Relaxed structures: Ti3VAl2N2

Films of Ti3VAl2N2 with (11-20) faces were cut to different thicknesses. Each has the bulk's composition, and bare surfaces. The in-plane lattice was held at the bulk's, and all atoms relaxed.

Ti3VAl2N2 (P3m1), relaxed in r2SCAN+D3(BJ):
{"group": "P3m1", "cell": {"a": 2.926, "c": 13.438}, "sites": [["Al", "1a", 0, 0, 0.6758], ["Al", "1b", "1/3", "2/3", 0.1677], ["N", "1c", "2/3", "1/3", 0.4212], ["N", "1c", "2/3", "1/3", 0.9154], ["Ti", "1a", 0, 0, 0.0016], ["Ti", "1a", 0, 0, 0.3336], ["Ti", "1b", "1/3", "2/3", 0.5093], ["V", "1b", "1/3", "2/3", 0.8333]]}

The (11-20) surface of Ti3VAl2N2 (P3m1), 4.4 Å film, relaxed in r2SCAN:
24
Lattice="13.5065 0 0 0 5.0964 0 0 0 15.9336" pbc="T T F"
Ti 6.744 0.726 6.508
Ti 8.897 2.64 6.518
N 7.818 4.233 6.529
N 1.145 4.285 6.535
Al 11.216 0.985 6.572
Al 4.374 2.378 6.604
Ti 13.465 2.783 6.602
V 2.32 0.666 6.866
Ti 8.965 0.02 7.967
Ti 13.461 0.078 7.967
N 7.816 1.677 7.967
N 1.087 1.76 7.967
Ti 6.669 3.337 7.967
V 2.203 3.369 7.967
Al 11.17 3.543 7.967
Al 4.509 4.884 7.967
V 2.32 0.666 9.068
Al 4.374 2.378 9.33
Ti 13.465 2.783 9.331
Ti 6.744 0.726 9.425
Al 11.216 0.985 9.362
Ti 8.897 2.64 9.416
N 7.818 4.233 9.404
N 1.145 4.285 9.399

The (11-20) surface of Ti3VAl2N2 (P3m1), 4.4 Å film, relaxed in PBEsol:
24
Lattice="13.4072 0 0 0 5.0804 0 0 0 15.9336" pbc="T T F"
Ti 6.69 0.714 6.535
N 7.76 4.213 6.529
N 1.141 4.277 6.537
Al 11.136 0.971 6.566
Al 4.337 2.383 6.599
Ti 8.84 2.631 6.553
Ti 13.387 2.768 6.592
V 2.284 0.685 6.867
Ti 8.899 0.016 7.967
Ti 13.361 0.075 7.967
N 7.755 1.665 7.967
N 1.07 1.766 7.967
Ti 6.623 3.32 7.967
V 2.175 3.365 7.967
Al 11.105 3.517 7.967
Al 4.465 4.874 7.967
V 2.284 0.685 9.066
Al 4.337 2.383 9.334
Ti 13.387 2.768 9.342
Ti 6.69 0.714 9.398
Al 11.136 0.971 9.368
Ti 8.84 2.631 9.381
N 7.76 4.213 9.405
N 1.141 4.277 9.396

The (11-20) surface of Ti3VAl2N2 (P3m1), 4.4 Å film, relaxed in r2SCAN+D3(BJ):
24
Lattice="13.4381 0 0 0 5.068 0 0 0 15.9336" pbc="T T F"
Ti 6.703 0.73 6.504
Ti 8.858 2.62 6.508
N 7.779 4.21 6.526
N 1.138 4.262 6.53
Al 11.162 0.958 6.568
Al 4.35 2.382 6.602
Ti 13.392 2.764 6.593
V 2.312 0.669 6.864
Ti 8.924 0.017 7.967
Ti 13.386 0.073 7.967
N 7.781 1.669 7.967
N 1.075 1.752 7.967
Ti 6.635 3.322 7.967
V 2.195 3.352 7.967
Al 11.111 3.504 7.967
Al 4.49 4.871 7.967
V 2.312 0.669 9.07
Al 4.35 2.382 9.331
Ti 13.392 2.764 9.34
Ti 6.703 0.73 9.43
Al 11.162 0.958 9.366
Ti 8.858 2.62 9.426
N 7.779 4.21 9.408
N 1.138 4.262 9.404

The (11-20) surface of Ti3VAl2N2 (P3m1), 5.9 Å film, relaxed in r2SCAN:
32
Lattice="13.5065 0 0 0 5.0964 0 0 0 17.4005" pbc="T T F"
Ti 6.726 0.717 6.487
Ti 8.874 2.635 6.473
Ti 0.121 2.691 6.476
N 7.818 4.235 6.535
N 1.17 4.295 6.574
Al 11.223 1.039 6.698
Al 4.364 2.378 6.692
V 2.244 0.734 6.78
Al 11.229 3.494 7.846
Ti 13.462 0.044 7.943
N 7.814 1.673 7.907
N 1.068 1.754 7.949
Al 4.419 4.958 7.926
Ti 8.969 0.003 7.966
V 2.216 3.373 8.027
Ti 6.666 3.351 7.96
V 2.216 0.825 9.373
Ti 6.666 0.802 9.44
Ti 8.969 2.551 9.434
Al 4.419 2.41 9.475
Ti 13.462 2.592 9.457
N 7.814 4.222 9.493
N 1.068 4.302 9.451
Al 11.229 0.946 9.555
V 2.244 3.282 10.62
Al 11.223 3.587 10.702
Al 4.364 4.926 10.708
N 1.17 1.747 10.826
Ti 0.121 0.143 10.924
Ti 8.874 0.086 10.927
N 7.818 1.687 10.865
Ti 6.726 3.265 10.913

The (11-20) surface of Ti3VAl2N2 (P3m1), 5.9 Å film, relaxed in PBEsol:
32
Lattice="13.4072 0 0 0 5.0804 0 0 0 17.4005" pbc="T T F"
Ti 6.66 0.71 6.518
Ti 8.816 2.633 6.502
Ti 0.115 2.679 6.496
N 7.76 4.224 6.539
N 1.165 4.279 6.57
Al 11.145 1.014 6.69
Al 4.33 2.392 6.669
V 2.219 0.733 6.762
Al 11.15 3.477 7.85
N 7.753 1.67 7.912
Al 4.378 4.955 7.929
Ti 8.895 0.006 7.975
Ti 13.377 0.042 7.96
N 1.086 1.735 7.954
Ti 6.62 3.343 7.968
V 2.193 3.363 8.01
V 2.193 0.822 9.391
Ti 6.62 0.803 9.432
Ti 8.895 2.546 9.425
Ti 13.377 2.582 9.44
N 1.086 4.275 9.446
Al 4.378 2.415 9.472
N 7.753 4.21 9.489
Al 11.15 0.937 9.551
V 2.219 3.274 10.638
Al 11.145 3.554 10.711
Al 4.33 4.932 10.732
N 1.165 1.739 10.83
Ti 0.115 0.138 10.904
Ti 8.816 0.093 10.899
N 7.76 1.684 10.861
Ti 6.66 3.25 10.883

The (11-20) surface of Ti3VAl2N2 (P3m1), 5.9 Å film, relaxed in r2SCAN+D3(BJ):
32
Lattice="13.4381 0 0 0 5.068 0 0 0 17.4005" pbc="T T F"
Ti 6.681 0.716 6.485
Ti 8.835 2.618 6.47
Ti 0.12 2.664 6.471
N 7.778 4.213 6.533
N 1.163 4.271 6.567
Al 11.167 1.014 6.69
Al 4.343 2.383 6.682
V 2.234 0.737 6.763
Ti 13.393 0.041 7.945
N 7.773 1.666 7.907
Al 11.173 3.459 7.851
Al 4.394 4.947 7.93
Ti 8.927 0.002 7.966
N 1.07 1.739 7.953
Ti 6.628 3.336 7.961
V 2.208 3.358 8.015
V 2.208 0.824 9.386
Ti 6.628 0.802 9.44
Ti 8.927 2.536 9.435
N 1.07 4.273 9.447
Al 11.173 0.925 9.55
Al 4.394 2.413 9.47
Ti 13.393 2.575 9.456
N 7.773 4.2 9.494
V 2.234 3.271 10.637
Al 11.167 3.548 10.71
Al 4.343 4.917 10.718
N 1.163 1.737 10.834
Ti 0.12 0.13 10.93
Ti 8.835 0.084 10.93
N 7.778 1.679 10.867
Ti 6.681 3.25 10.915

The (11-20) surface of Ti3VAl2N2 (P3m1), 7.3 Å film, relaxed in r2SCAN:
40
Lattice="13.5065 0 0 0 5.0964 0 0 0 18.8673" pbc="T T F"
Ti 6.701 0.732 6.495
Ti 8.877 2.639 6.465
Ti 0.141 2.675 6.469
N 7.801 4.242 6.493
N 1.195 4.289 6.55
Al 11.244 0.998 6.636
Al 4.349 2.422 6.669
V 2.243 0.739 6.757
Ti 8.968 0.01 7.905
Ti 13.481 0.034 7.918
N 7.82 1.69 7.912
Ti 6.66 3.365 7.925
Al 11.228 3.476 7.861
N 1.104 1.731 7.974
V 2.22 3.381 8.002
Al 4.404 5.005 7.989
V 2.227 0.831 9.434
Ti 6.682 0.835 9.434
Al 11.218 0.797 9.434
Al 4.382 2.506 9.434
Ti 8.985 2.549 9.434
Ti 13.436 2.569 9.434
N 7.825 4.238 9.434
N 1.089 4.254 9.434
Ti 13.481 0.034 10.949
N 1.104 1.731 10.893
V 2.22 3.381 10.865
Ti 6.66 3.365 10.942
Al 4.404 5.005 10.879
Ti 8.968 0.01 10.962
N 7.82 1.69 10.955
Al 11.228 3.476 11.006
V 2.243 0.739 12.11
Al 11.244 0.998 12.232
Al 4.349 2.422 12.199
N 1.195 4.289 12.318
Ti 6.701 0.732 12.372
Ti 8.877 2.639 12.402
Ti 0.141 2.675 12.398
N 7.801 4.242 12.374

The (11-20) surface of Ti3VAl2N2 (P3m1), 7.3 Å film, relaxed in PBEsol:
40
Lattice="13.4072 0 0 0 5.0804 0 0 0 18.8673" pbc="T T F"
Ti 6.642 0.728 6.523
Ti 8.821 2.635 6.495
Ti 0.122 2.675 6.502
N 7.743 4.23 6.498
N 1.188 4.275 6.545
Al 11.161 0.965 6.624
Al 4.317 2.436 6.656
V 2.234 0.728 6.765
Ti 8.896 0.01 7.914
Ti 13.389 0.033 7.929
N 7.76 1.684 7.917
Ti 6.617 3.355 7.934
Al 11.145 3.454 7.868
N 1.108 1.722 7.971
V 2.191 3.375 8.005
Al 4.375 4.994 7.986
V 2.194 0.834 9.434
Ti 6.641 0.837 9.434
Al 11.136 0.812 9.434
Al 4.346 2.494 9.434
Ti 8.9 2.537 9.434
Ti 13.359 2.558 9.434
N 1.088 4.245 9.434
N 7.768 4.225 9.434
Ti 13.389 0.033 10.938
N 1.108 1.722 10.896
V 2.191 3.375 10.862
Ti 6.617 3.355 10.933
Al 4.375 4.994 10.881
Ti 8.896 0.01 10.953
N 7.76 1.684 10.951
Al 11.145 3.454 11
V 2.234 0.728 12.102
Al 11.161 0.965 12.243
Al 4.317 2.436 12.211
Ti 6.642 0.728 12.344
N 1.188 4.275 12.322
Ti 8.821 2.635 12.372
Ti 0.122 2.675 12.366
N 7.743 4.23 12.37

The (11-20) surface of Ti3VAl2N2 (P3m1), 7.3 Å film, relaxed in r2SCAN+D3(BJ):
40
Lattice="13.4381 0 0 0 5.068 0 0 0 18.8673" pbc="T T F"
Ti 6.656 0.73 6.496
Ti 8.838 2.622 6.463
Ti 0.136 2.653 6.467
N 7.761 4.22 6.493
Al 11.186 0.979 6.631
N 1.188 4.264 6.551
Al 4.328 2.425 6.664
V 2.237 0.74 6.751
Ti 8.927 0.008 7.908
Ti 13.408 0.032 7.921
N 7.781 1.682 7.912
Ti 6.622 3.349 7.93
Al 11.171 3.442 7.871
N 1.1 1.72 7.976
V 2.212 3.363 8.003
Al 4.382 4.988 7.996
V 2.22 0.829 9.434
Ti 6.646 0.833 9.434
Al 11.161 0.788 9.434
Al 4.362 2.496 9.434
Ti 8.946 2.534 9.434
Ti 13.362 2.552 9.434
N 1.084 4.231 9.434
N 7.787 4.215 9.434
Ti 13.408 0.032 10.947
N 1.1 1.72 10.892
Ti 6.622 3.349 10.938
V 2.212 3.363 10.865
Al 4.382 4.988 10.871
Ti 8.927 0.008 10.959
N 7.781 1.682 10.955
Al 11.171 3.442 10.996
V 2.237 0.74 12.116
Al 11.186 0.979 12.236
Al 4.328 2.425 12.203
N 1.188 4.264 12.317
Ti 6.656 0.73 12.371
Ti 8.838 2.622 12.404
Ti 0.136 2.653 12.4
N 7.761 4.22 12.374
